Relaxed structures from a DFT study of interstitial O in a stack of amorphous Al2O3 between Mo(110) electrodes

They can include metastable forms and reference structures, such as a clean host or a free molecule. Learned potentials proposed many of the starting structures, and made any amorphous part.

A periodic cell (Al66Mo80O100), relaxed in r2SCAN:
246
Lattice="10.3305 0 0 -0.961 10.8722 0 0.2817 -0.5914 27.2371" pbc="T T T"
Mo 1.274 0.68 0.035
Mo 6.147 5.018 0.033
Mo 0.803 6.089 0.026
Mo 8.53 6.823 0.02
Mo 8.972 1.388 0.053
Mo 3.675 2.789 0.069
Mo 8.797 4.051 0.094
Mo 5.606 10.593 0.053
Mo 2.521 1.771 2.14
Mo 7.063 8.612 2.129
Mo 1.814 9.922 2.14
Mo 7.813 0.472 2.225
Mo 5.129 1.133 2.196
Mo -0.091 2.456 2.222
Mo 7.537 3.161 2.191
Mo 4.888 3.85 2.164
Mo 2.279 4.494 2.172
Mo -0.343 5.15 2.188
Mo 7.313 5.908 2.204
Mo 4.657 6.566 2.175
Mo 2.025 7.186 2.167
Mo -0.598 7.9 2.22
Mo 4.411 9.305 2.17
Mo -0.824 10.622 2.204
Mo 3.941 0.103 4.401
Mo 1.334 0.74 4.43
Mo 8.992 1.445 4.437
Mo 6.345 2.135 4.425
Mo 3.704 2.809 4.413
Mo 1.083 3.453 4.39
Mo 8.755 4.166 4.423
Mo 6.103 4.851 4.415
Mo 3.469 5.516 4.407
Mo 0.835 6.188 4.413
Mo 8.504 6.898 4.38
Mo 5.856 7.585 4.406
Mo 3.224 8.255 4.405
Mo 0.6 8.906 4.415
Mo 8.266 9.612 4.438
Mo 5.63 10.289 4.408
Mo 5.174 1.098 6.635
Mo -0.11 2.473 6.645
Mo 2.287 4.53 6.639
Mo -0.342 5.159 6.57
Mo 7.292 5.858 6.611
Mo 4.678 6.594 6.613
Mo -0.596 7.902 6.633
Mo 7.053 8.622 6.633
Mo 4.41 9.274 6.643
Mo -0.85 10.628 6.635
Mo 7.805 0.449 6.679
Mo 2.516 1.797 6.678
Mo 7.586 3.173 6.655
Mo 4.925 3.823 6.689
Mo 2.02 7.218 6.651
Mo 1.79 9.925 6.673
Mo 8.543 6.828 8.639
Mo 3.39 5.44 8.743
Mo 5.809 7.548 8.743
Mo 3.92 0.073 8.826
Mo 9.172 1.435 8.804
Mo 3.749 2.753 8.819
Mo 0.539 8.96 8.796
Mo 1.381 0.7 8.906
Mo 6.29 2.082 8.933
Mo 0.984 3.601 8.873
Mo 8.805 4.211 8.852
Mo 6 4.918 8.879
Mo 0.715 6.253 8.921
Mo 3.217 8.113 8.856
Mo 5.663 10.37 8.918
Mo 8.272 9.588 8.963
O 7.205 3.69 9.982
O 2.717 4.029 10.23
O 9.816 3.041 10.286
O 1.333 7.667 10.416
O 4.379 7.75 10.753
O 3.99 -0.223 11.03
O 1.186 1.004 11.021
Al 8.297 7.735 11.037
Al 7.824 0.538 11.058
Al 9.477 10.43 11.143
Al 4.984 1.403 11.153
O 5.529 4.963 11.198
Al 4.449 9.51 11.169
Al 6.936 3.979 11.74
Al 5.334 6.594 11.651
O 3.461 1.979 11.906
O 7.983 2.202 11.913
Al 2.605 3.47 11.897
Al 2.545 0.357 11.985
O 8.537 4.725 12.148
O 6.946 7.242 12.064
Al 0.803 8.016 12.088
Al 9.579 3.214 12.178
O 0.498 9.728 12.169
O 9.076 -0.11 12.303
O 9.516 7.322 12.385
O 0.966 3.666 12.549
O 5.878 1.045 12.749
O 4.046 9.42 12.946
O 6.286 3.524 13.379
O 3.262 4.176 13.404
Al 8.965 5.898 13.374
O 4.886 6.905 13.363
O 1.845 7.602 13.522
Al 7.389 2.095 13.631
O 2.999 0.241 13.75
Al 4.804 0.162 13.827
Al 6.593 7.395 13.819
Al 3.59 8.005 13.837
O 9.031 2.908 14.006
Al 7.912 10.365 14
Al 1.581 4.339 14.198
Al 4.772 3.744 14.283
O 0.123 5.591 14.271
O 6.995 8.957 14.269
O 7.618 6.134 14.535
O 7.75 0.714 14.717
O 10.432 -0.278 14.908
Al 1.151 6.821 15.047
Al 1.889 -0.099 15.081
O 4.589 2.247 15.181
O 1.014 3.141 15.299
O 5.173 5.118 15.361
O 2.377 5.602 15.371
O 4.384 10.456 15.358
O 3.793 7.883 15.591
Al 9.55 3.292 15.696
O 1.661 9.364 15.874
Al 3.913 6.15 16.037
Al 6.921 -0.076 16.14
Al 6.818 5.365 16.151
O 2.064 1.163 16.288
O 7.884 3.853 16.257
Al 9.861 -0.009 16.604
Al 3.735 1.657 16.576
Al 3.507 9.477 16.637
O 0.429 7.106 16.656
O 7.452 9.911 16.708
O 9.741 1.764 16.89
Al 1.36 2.728 17.096
O 6.712 6.904 17.054
O 0.186 4.178 17.246
O 6.787 1.264 17.311
Al 0.832 8.693 17.38
O 4.239 0.304 17.555
Al 6.963 2.988 17.649
Al 6.707 8.538 17.641
O 5.188 9.551 17.555
O -0.287 10.049 17.59
O 3.133 2.933 17.702
O 5.997 4.431 17.721
O 4.009 6.231 17.738
Al 0.384 5.756 17.902
O 2.591 8.7 18.088
Al 5.702 0.347 18.643
Al 9.502 1.954 18.682
O 8.255 3.183 18.928
Al 5.291 5.587 18.864
O 1.719 6.221 18.982
Al 3.229 7.226 18.993
O 0.833 2.365 19.072
O 9.353 0.297 19.191
O 9.526 5.96 19.184
O 0.326 8.451 19.174
O 5.54 2.189 19.263
Al 3.961 2.99 19.27
O 7.322 8.581 19.321
Al -0.574 9.974 19.439
Al 2.184 9.687 19.637
Al 8.363 4.79 19.702
O 4.914 7.212 19.753
O 3.965 4.649 19.855
O 3.739 10.329 19.948
O 1.863 -0.036 20.034
O 6.911 0.318 20.059
O 6.707 5.369 20.086
Al 0.773 7.055 20.29
Al 7.377 10.158 20.373
Al 1.559 1.644 20.512
Al 6.417 7.642 20.639
O 2.325 8.193 20.583
O 3.227 2.158 20.686
Al 6.493 1.909 20.895
O 9.015 9.863 21.146
O 9.069 4.612 21.372
Al 3.202 5.071 21.419
Al 4.716 10.115 21.403
O 8.087 2.069 21.517
O 6.26 9.206 21.476
O 5.627 3.347 21.629
O -0.389 7.492 21.595
O 1.88 6.166 21.664
Al 6.139 5.036 21.943
O 0.552 2.077 21.96
O 7.235 6.672 22.037
Al 9.323 3.014 22.142
Al 8.962 6.195 22.147
O 5.391 0.898 22.162
O 4.572 5.916 22.155
Al 4.18 2.469 22.251
Al 2.604 7.751 22.355
O 3.874 8.989 22.5
O 2.915 3.771 22.57
Al -0.49 9.084 22.57
O 1.345 -0.274 23.403
O 1.173 8.321 23.476
Al 0.661 1.323 23.639
O 8.354 8.865 23.611
O 6.121 4.796 23.779
O 9.258 3.475 23.851
O 8.933 6.196 23.878
O 9.266 0.924 23.993
O 4.371 2.231 24.025
Al 4.723 6.036 23.977
O 5.717 10.281 24.007
Al 5.465 0.768 24.082
O 3.26 7.173 24.081
Al 7.538 7.314 24.123
O 5.775 7.479 24.134
Al 4.535 8.854 24.22
Al 7.458 10.262 24.211
Al 2.334 3.946 24.264
O 1.115 5.292 24.412
O 3.243 10.325 24.638
O 6.71 2.036 24.737
O 1.48 2.466 24.703
Al 1.469 9.842 24.696
Al 1.589 7.02 24.844
Al 5.449 3.478 24.86
O 3.854 4.692 24.897
Al 9.678 4.916 24.894
Al 8.475 2.27 24.956
O 8.107 4.684 25.933
O 7.711 7.416 25.935
O 7.572 10.125 25.961
O 4.694 8.698 26.088
Mo 1.301 2.783 27.044
Mo 4.283 -0.532 27.114
Mo 3.794 4.923 27.09
Mo 0.832 8.346 27.136
Mo 6.563 1.642 27.201
Mo 6.018 7.132 27.214
Mo 3.411 7.477 27.231
Mo 8.61 8.882 27.208

A periodic cell (Al66Mo80O100), relaxed in r2SCAN:
246
Lattice="10.3305 0 0 -0.961 10.8722 0 0.2817 -0.5914 27.2371" pbc="T T T"
Mo 1.257 0.781 0.027
Mo 8.727 4.237 0.029
Mo 6.138 4.951 0.043
Mo 0.821 6.199 0.046
Mo 5.792 7.761 0.035
Mo 3.103 8.377 0.046
Mo 8.263 9.587 0.049
Mo 8.911 1.455 0.064
Mo 3.634 2.869 0.059
Mo 8.544 6.903 0.096
Mo 5.443 10.527 0.058
Mo 4.882 3.944 2.142
Mo 7.776 0.549 2.211
Mo 5.105 1.227 2.175
Mo 2.492 1.871 2.161
Mo -0.13 2.553 2.198
Mo 7.522 3.211 2.209
Mo 2.26 4.586 2.182
Mo -0.35 5.213 2.2
Mo 7.287 5.99 2.199
Mo 4.63 6.658 2.187
Mo 1.995 7.275 2.175
Mo -0.63 7.956 2.211
Mo 7.05 8.716 2.195
Mo 4.376 9.392 2.195
Mo 1.751 10.027 2.162
Mo -0.852 10.701 2.207
Mo 3.921 0.183 4.412
Mo 1.295 0.818 4.437
Mo 8.973 1.51 4.438
Mo 6.323 2.221 4.412
Mo 3.683 2.877 4.419
Mo 1.055 3.525 4.399
Mo 8.737 4.236 4.424
Mo 6.084 4.926 4.418
Mo 3.448 5.586 4.414
Mo 0.811 6.265 4.414
Mo 8.491 6.959 4.397
Mo 5.836 7.657 4.432
Mo 3.201 8.332 4.418
Mo 0.582 8.983 4.43
Mo 8.246 9.675 4.437
Mo 5.601 10.371 4.42
Mo 5.153 1.162 6.642
Mo 2.269 4.599 6.639
Mo -0.361 5.222 6.577
Mo 7.273 5.918 6.621
Mo 4.661 6.661 6.626
Mo -0.615 7.966 6.641
Mo 7.035 8.687 6.638
Mo -0.865 10.698 6.649
Mo 7.785 0.514 6.672
Mo 2.5 1.868 6.681
Mo -0.131 2.541 6.653
Mo 7.571 3.233 6.659
Mo 4.909 3.892 6.693
Mo 2.007 7.28 6.658
Mo 4.389 9.34 6.655
Mo 1.769 9.99 6.677
Mo 8.527 6.892 8.639
Mo 3.374 5.493 8.749
Mo 3.902 0.133 8.825
Mo 9.158 1.494 8.809
Mo 3.734 2.804 8.824
Mo 5.789 7.606 8.755
Mo 0.525 9.018 8.797
Mo 1.363 0.753 8.918
Mo 6.278 2.132 8.93
Mo 0.976 3.662 8.876
Mo 8.793 4.268 8.857
Mo 5.99 4.969 8.888
Mo 0.698 6.309 8.933
Mo 3.196 8.172 8.867
Mo 5.651 10.421 8.924
Mo 8.25 9.644 8.969
O 7.195 3.729 9.983
O 2.714 4.066 10.238
O 9.81 3.079 10.274
O 1.336 7.712 10.417
O 4.385 7.788 10.753
O 3.979 -0.21 11.015
O 1.178 1.032 11.038
Al 8.304 7.748 11.048
Al 7.816 0.546 11.065
Al 4.985 1.415 11.146
Al 9.475 10.453 11.148
O 5.53 4.993 11.21
Al 4.448 9.544 11.201
Al 6.935 4.001 11.744
Al 5.333 6.626 11.658
O 3.467 1.985 11.912
O 7.994 2.209 11.896
Al 2.604 3.474 11.893
Al 2.543 0.365 11.991
O 8.543 4.731 12.148
O 6.948 7.265 12.07
Al 0.813 8.032 12.1
Al 9.587 3.221 12.172
O 0.49 9.741 12.165
O 9.068 -0.113 12.305
O 9.526 7.33 12.387
O 0.969 3.679 12.541
O 5.89 1.045 12.728
O 4.035 9.46 12.96
O 6.295 3.51 13.373
O 3.268 4.16 13.403
Al 8.981 5.899 13.376
O 4.887 6.927 13.37
O 1.856 7.614 13.528
Al 7.413 2.09 13.618
O 2.985 0.234 13.751
Al 6.598 7.388 13.835
Al 4.795 0.251 13.871
Al 3.601 8.041 13.856
O 9.055 2.89 13.99
Al 7.915 10.353 14.001
Al 1.588 4.334 14.197
Al 4.771 3.7 14.263
O 0.139 5.591 14.268
O 6.993 8.952 14.28
O 7.621 6.111 14.516
O 7.749 0.704 14.703
O 10.438 -0.32 14.907
Al 1.891 -0.145 15.079
O 4.581 2.136 15.093
Al 1.173 6.815 15.055
O 1.038 3.111 15.283
O 5.172 5.062 15.344
O 2.391 5.585 15.361
O 4.382 10.42 15.356
O 3.804 7.851 15.606
Al 9.573 3.256 15.689
O 1.664 9.316 15.876
Al 3.931 6.113 16.036
Al 6.928 -0.11 16.121
Al 6.825 5.328 16.135
O 7.905 3.816 16.23
O 2.071 1.117 16.285
Al 9.882 -0.059 16.607
Al 3.751 1.597 16.555
Al 3.521 9.432 16.645
O 0.443 7.061 16.665
O 7.458 9.893 16.703
O 9.759 1.715 16.871
O 6.696 6.898 16.972
Al 1.389 2.696 17.08
O 0.213 4.13 17.24
O 6.767 1.235 17.275
Al 0.852 8.634 17.394
O 5.198 9.517 17.547
O 4.235 0.252 17.552
Al 6.988 2.95 17.624
Al 6.716 8.504 17.614
O -0.285 9.972 17.599
O 3.169 2.891 17.665
O 6.02 4.394 17.677
O 4.007 6.147 17.744
Al 0.346 5.715 17.917
O 2.611 8.629 18.092
Al 5.712 0.306 18.627
Al 9.537 1.907 18.659
O 8.276 3.103 18.899
Al 5.283 5.47 18.884
O 1.688 6.157 19.017
Al 3.238 7.139 18.998
O 0.869 2.31 19.052
O 9.396 5.919 19.077
O 9.394 0.259 19.198
O 5.535 2.139 19.242
O 0.368 8.395 19.208
Al 3.948 2.914 19.267
O 7.334 8.553 19.293
Al -0.56 9.904 19.447
Al 2.203 9.614 19.645
Al 8.345 4.707 19.689
O 4.95 7.11 19.758
O 3.929 4.574 19.857
O 3.762 10.261 19.931
O 1.876 -0.111 20.044
O 6.935 0.29 20.023
O 6.658 5.103 20.078
Al 0.853 7.032 20.358
Al 7.392 10.13 20.354
Al 1.554 1.57 20.502
Al 6.436 7.627 20.621
O 2.387 8.124 20.602
O 3.227 2.052 20.662
Al 6.483 1.861 20.877
O 9.024 9.802 21.15
O 9.156 4.574 21.322
Al 4.73 10.048 21.387
O 8.067 2.062 21.518
Al 3.232 4.989 21.455
O 6.284 9.178 21.452
O 5.562 3.247 21.622
O -0.341 7.442 21.641
O 1.928 6.11 21.703
O 0.543 2.001 21.949
Al 6.127 4.936 21.917
O 7.267 6.579 21.865
O 5.407 0.803 22.141
Al 9.336 2.983 22.112
Al 8.956 6.142 22.125
Al 4.149 2.354 22.231
O 4.581 5.809 22.229
Al 2.697 7.655 22.393
O 2.866 3.653 22.535
O 3.919 8.926 22.508
Al -0.458 9.055 22.577
O 1.385 -0.312 23.416
O 1.269 8.271 23.512
Al 0.668 1.286 23.644
O 6.179 4.617 23.741
O 8.418 8.889 23.666
O 9.256 3.497 23.799
O 8.889 6.148 23.877
Al 5.492 0.653 24.045
O 4.352 2.076 23.988
O 5.908 7.413 23.96
O 5.763 10.197 23.983
O 9.287 0.944 24.058
Al 4.878 5.918 24.127
O 3.377 7.101 24.138
Al 2.297 3.898 24.209
Al 7.627 7.357 24.206
Al 4.649 8.723 24.188
Al 7.484 10.282 24.257
O 1.141 5.292 24.425
O 6.713 1.914 24.698
O 1.441 2.45 24.717
Al 1.531 9.785 24.691
O 3.321 10.219 24.701
Al 5.433 3.323 24.789
O 3.824 4.494 24.876
Al 9.72 4.894 24.895
Al 1.705 6.992 24.895
Al 8.451 2.358 24.959
O 5.472 5.72 26.009
O 7.77 7.474 25.987
O 4.931 8.442 26.022
O 7.481 10.192 26.021
Mo 4.136 -0.317 27.072
Mo 6.548 1.764 27.141
Mo 1.272 2.854 27.085
Mo 3.694 5.022 27.056
Mo 0.854 8.441 27.14

A periodic cell (Al66Mo80O100), relaxed in r2SCAN:
246
Lattice="10.3305 0 0 -0.961 10.8722 0 0.2817 -0.5914 27.2371" pbc="T T T"
Mo 1.333 0.57 0.022
Mo 8.708 4.208 0.034
Mo 3.193 8.055 0.018
Mo 8.319 9.479 0.001
Mo 5.636 10.56 0.05
Mo 3.631 2.742 0.059
Mo 6.105 4.934 0.077
Mo 0.842 6.091 0.052
Mo 8.549 6.825 0.061
Mo 2.502 1.757 2.126
Mo 7.043 8.583 2.134
Mo 7.775 0.441 2.215
Mo 5.117 1.098 2.175
Mo -0.131 2.432 2.168
Mo 7.527 3.125 2.2
Mo 4.891 3.827 2.156
Mo 2.263 4.457 2.164
Mo -0.333 5.105 2.172
Mo 7.304 5.898 2.202
Mo 4.643 6.526 2.197
Mo 2.014 7.154 2.18
Mo -0.617 7.868 2.208
Mo 4.407 9.25 2.161
Mo 1.815 9.884 2.162
Mo -0.85 10.598 2.172
Mo 3.938 0.078 4.392
Mo 1.308 0.72 4.415
Mo 8.986 1.423 4.421
Mo 6.335 2.125 4.411
Mo 3.691 2.78 4.411
Mo 1.071 3.428 4.382
Mo 8.75 4.144 4.41
Mo 6.093 4.822 4.415
Mo 3.462 5.486 4.404
Mo 0.823 6.169 4.403
Mo 8.495 6.868 4.375
Mo 5.846 7.56 4.415
Mo 3.221 8.228 4.415
Mo 0.589 8.892 4.415
Mo 8.256 9.585 4.434
Mo 5.625 10.272 4.402
Mo 5.163 1.074 6.631
Mo -0.123 2.452 6.641
Mo 7.578 3.147 6.644
Mo 2.27 4.509 6.635
Mo -0.354 5.134 6.564
Mo 7.284 5.835 6.608
Mo 4.67 6.57 6.614
Mo 2.01 7.195 6.647
Mo -0.606 7.882 6.632
Mo 7.043 8.604 6.63
Mo 4.395 9.25 6.645
Mo -0.859 10.615 6.632
Mo 7.792 0.425 6.669
Mo 2.507 1.781 6.667
Mo 4.915 3.802 6.688
Mo 1.775 9.905 6.662
Mo 8.539 6.816 8.633
Mo 3.384 5.428 8.74
Mo 5.808 7.528 8.742
Mo 3.911 0.065 8.817
Mo 9.163 1.426 8.801
Mo 3.74 2.739 8.813
Mo 8.8 4.192 8.845
Mo 3.219 8.113 8.84
Mo 0.533 8.946 8.788
Mo 1.376 0.685 8.901
Mo 6.289 2.069 8.928
Mo 0.978 3.584 8.867
Mo 5.992 4.903 8.877
Mo 0.71 6.239 8.925
Mo 5.661 10.357 8.919
Mo 8.265 9.575 8.963
O 7.199 3.681 9.98
O 2.71 4.02 10.223
O 9.809 3.028 10.283
O 1.312 7.65 10.416
O 4.367 7.739 10.745
O 3.98 -0.227 11.025
O 1.179 0.993 11.009
Al 8.282 7.738 11.035
Al 7.816 0.534 11.065
Al 4.975 1.396 11.148
Al 9.466 10.423 11.144
O 5.524 4.957 11.194
Al 4.435 9.5 11.159
Al 5.32 6.586 11.65
Al 6.931 3.976 11.739
O 3.452 1.975 11.897
O 7.976 2.201 11.915
Al 2.599 3.469 11.895
Al 2.536 0.353 11.982
O 8.532 4.724 12.145
O 6.929 7.243 12.056
Al 0.789 8.011 12.087
Al 9.573 3.212 12.179
O 0.489 9.723 12.167
O 9.071 -0.108 12.309
O 9.5 7.322 12.382
O 0.961 3.667 12.546
O 5.87 1.043 12.742
O 4.037 9.415 12.937
O 6.279 3.526 13.376
O 3.257 4.178 13.398
Al 8.957 5.897 13.374
O 4.874 6.904 13.36
O 1.833 7.602 13.518
Al 7.385 2.1 13.634
O 2.992 0.243 13.746
Al 4.797 0.155 13.817
Al 6.583 7.4 13.814
Al 3.577 8.005 13.832
O 9.027 2.913 14.008
Al 7.91 10.371 14.011
Al 1.576 4.344 14.195
Al 4.767 3.754 14.282
O 0.116 5.596 14.271
O 6.991 8.96 14.263
O 7.608 6.139 14.529
O 7.743 0.722 14.718
O 10.422 -0.258 14.922
Al 1.144 6.825 15.05
Al 1.88 -0.089 15.084
O 4.584 2.266 15.188
O 1.004 3.151 15.299
O 5.17 5.127 15.357
O 2.376 5.609 15.362
O 4.381 10.466 15.351
O 3.786 7.894 15.583
Al 9.547 3.304 15.7
O 1.655 9.371 15.867
Al 3.91 6.161 16.029
Al 6.917 -0.067 16.142
Al 6.814 5.374 16.147
O 7.884 3.866 16.248
O 2.061 1.177 16.282
Al 9.857 0.015 16.629
Al 3.727 1.673 16.577
Al 3.501 9.491 16.629
O 0.435 7.112 16.663
O 7.453 9.92 16.703
O 9.761 1.791 16.927
O 6.7 6.913 17.049
Al 1.342 2.73 17.098
O 6.793 1.277 17.311
O 0.202 4.192 17.259
Al 0.827 8.705 17.382
O 4.24 0.32 17.547
O 5.186 9.562 17.546
Al 6.969 3.006 17.645
Al 6.707 8.547 17.636
O -0.267 10.077 17.591
O 3.111 2.936 17.713
O 6.002 4.446 17.72
O 4.005 6.254 17.727
Al 0.405 5.766 17.918
O 2.583 8.727 18.085
Al 5.702 0.358 18.638
Al 9.492 1.969 18.739
Al 5.298 5.617 18.845
O 8.252 3.225 18.916
O 1.734 6.245 18.997
Al 3.229 7.26 18.98
O 9.337 0.283 19.165
O 0.804 2.386 19.169
O 9.559 5.977 19.209
O 0.31 8.465 19.171
O 5.542 2.194 19.263
Al 3.956 2.991 19.27
O 7.321 8.565 19.312
Al -0.566 10 19.441
Al 2.18 9.723 19.637
Al 8.383 4.816 19.722
O 4.007 4.658 19.835
O 4.894 7.229 19.75
O 3.741 10.344 19.938
O 1.859 -0.013 20.06
O 6.912 0.302 20.055
O 6.734 5.475 20.085
Al 0.761 7.081 20.294
Al 7.378 10.136 20.36
Al 1.547 1.659 20.608
Al 6.43 7.599 20.633
O 2.303 8.237 20.584
O 3.236 2.164 20.691
Al 6.522 1.915 20.878
O 9.015 9.87 21.14
O 8.149 2.08 21.405
O 9.071 4.611 21.393
Al 3.261 5.15 21.371
Al 4.738 10.12 21.379
O 6.267 9.18 21.464
O 5.684 3.37 21.625
O -0.389 7.496 21.627
O 1.918 6.206 21.662
Al 6.182 5.051 21.977
O 5.418 0.917 22.137
O 0.591 2.07 22.086
O 7.257 6.675 22.1
Al 4.199 2.51 22.217
Al 9.362 2.976 22.153
O 4.63 5.957 22.157
Al 8.988 6.182 22.198
Al 2.603 7.795 22.342
O 2.972 3.851 22.501
O 3.888 9.01 22.488
Al -0.51 9.122 22.584
O 1.271 -0.258 23.504
O 1.186 8.359 23.459
O 8.333 8.9 23.622
O 9.214 3.533 23.83
O 6.127 4.8 23.813
O 9.125 1.019 23.946
Al 0.604 1.333 23.936
O 8.924 6.193 23.936
Al 5.424 0.777 24.035
O 4.331 2.248 23.98
Al 4.741 6.066 23.986
O 5.689 10.294 24.015
Al 2.358 4.097 24.14
O 3.273 7.208 24.073
Al 7.546 7.34 24.125
O 5.782 7.501 24.215
Al 4.517 8.877 24.219
Al 7.428 10.314 24.208
O 1.119 5.381 24.379
O 4.166 -0.512 24.597
O 6.623 2.028 24.728
O 1.536 2.687 24.679
Al 1.465 9.831 24.68
Al 1.604 7.074 24.846
Al 8.355 2.392 24.945
Al 5.396 3.477 24.859
O 3.854 4.729 24.889
Al 9.733 4.906 24.91
O 0.496 0.98 25.908
O 7.752 7.398 25.951
O 7.589 10.124 25.961
O 4.606 8.798 26.088
Mo 1.36 2.722 26.877
Mo 4.28 -0.545 27.113
Mo 3.749 4.918 27.097
Mo 0.876 8.308 27.148
Mo 9.24 0.889 27.209
Mo 6.608 1.634 27.18
Mo 6.098 6.971 27.181
